Relaxed structures: Cmc21 WP2(111) on P63/mmc Co(10-11)

1 cell of WP2(111) on 3 of Co(10-11), with [10-1] along [1-10-1]; the film is strained by +2.6% and −3.2% in the plane and +0.2% along its normal. The learned potential PET-MAD placed the film on the substrate, for up to three pairs of terminations. DFT then relaxed up to 6 Å on each side of the interface, with the rest of the substrate held and the rest of the film rigid, and the same atoms of each slab alone.

The interface (42 Co, 20 P and 10 W atoms), relaxed in r2SCAN+rVV10:
72
Lattice="-3.6994 -4.5369 0 3.6994 -4.5369 0 0 0 38.4" pbc="T T F"
Co -1.233 -5.485 6.942
Co 1.233 -5.485 6.942
Co 0 -0.949 6.942
Co 0 -7.586 7.256
Co -1.233 -3.049 7.256
Co 1.233 -3.049 7.256
Co -2.466 -4.48 8.826
Co 0 -4.48 8.826
Co 2.466 -4.48 8.826
Co -1.233 -6.581 9.14
Co 1.233 -6.581 9.14
Co 0 -2.044 9.14
Co 0 -8.011 10.711
Co -1.233 -3.474 10.711
Co 1.233 -3.474 10.711
Co -2.466 -5.575 11.025
Co 0 -5.575 11.025
Co 2.466 -5.575 11.025
Co -1.233 -7.006 12.595
Co 1.233 -7.006 12.595
Co 0 -2.469 12.595
Co -1.233 -4.57 12.909
Co 1.233 -4.57 12.909
Co 0 -0.033 12.909
Co -2.473 -6.003 14.476
Co 0.008 -5.995 14.463
Co 2.459 -5.992 14.451
Co -2.47 -3.58 14.805
Co -0.01 -3.577 14.79
Co 2.461 -3.572 14.784
Co 1.24 -4.977 16.341
Co -1.229 -5.023 16.356
Co -0.032 -0.47 16.356
Co -1.217 -2.527 16.649
Co -0.063 -7.094 16.671
Co 1.241 -2.611 16.693
Co -2.461 -3.949 18.031
Co -0.057 -3.988 18.189
Co 2.455 -3.986 18.378
Co 1.205 -6.075 18.478
Co 0.059 -1.65 18.56
Co -1.19 -6.139 18.658
P -3.175 -4.567 19.94
W -1.524 -2.94 20.297
P 1.608 -5.001 20.523
P 0.627 -2.064 20.857
W -0.818 -7.485 21.027
P -0.46 -5.006 21.102
P 1.164 -7.451 22.475
W -0.888 -1.123 22.724
P 2.176 -3.302 23.304
W -0.217 -5.722 23.574
P -2.482 -4.776 23.568
P 0.109 -3.228 23.792
P 1.772 -5.723 24.993
W -0.28 -8.473 25.363
P -0.891 -6.071 25.925
W 0.4 -3.965 26.17
P -1.877 -3.023 26.154
P 0.728 -1.503 26.399
P 2.376 -3.986 27.606
W 0.331 -6.744 27.961
P -0.297 -4.359 28.514
P 2.453 -5.822 28.763
W 1.022 -2.259 28.775
P -2.39 -4.286 28.954
P -0.684 -6.785 30.349
W 0.988 -5.035 30.511
W -2.089 -4.964 31.131
P 0.385 -2.649 31.201
P 3.098 -4.195 31.358
P -1.756 -2.553 31.533

The strained slab of Cmc21 WP2(111) alone (20 P and 10 W atoms), relaxed in r2SCAN+rVV10:
30
Lattice="-3.6994 -4.5369 0 3.6994 -4.5369 0 0 0 25.6" pbc="T T F"
P -3.183 -4.513 6.904
W -1.637 -2.942 7.566
P 1.617 -5.076 7.819
P 0.576 -2.032 7.81
W -0.837 -7.545 8.191
P -0.496 -5 8.293
P 1.159 -7.513 9.66
W -0.902 -1.151 9.934
P 2.164 -3.333 10.475
W -0.22 -5.751 10.755
P -2.494 -4.823 10.765
P 0.094 -3.259 10.977
P 1.755 -5.745 12.187
W -0.297 -8.499 12.545
P -0.908 -6.097 13.107
P -1.894 -3.049 13.336
W 0.383 -3.991 13.352
P 0.711 -1.529 13.581
P 2.36 -4.012 14.789
W 0.314 -6.769 15.143
P -0.314 -4.385 15.696
P 2.436 -5.848 15.945
W 1.005 -2.285 15.957
P -2.407 -4.312 16.136
P -0.701 -6.811 17.531
W 0.971 -5.061 17.694
W -2.106 -4.99 18.314
P 0.368 -2.675 18.383
P 3.082 -4.221 18.54
P -1.772 -2.579 18.715
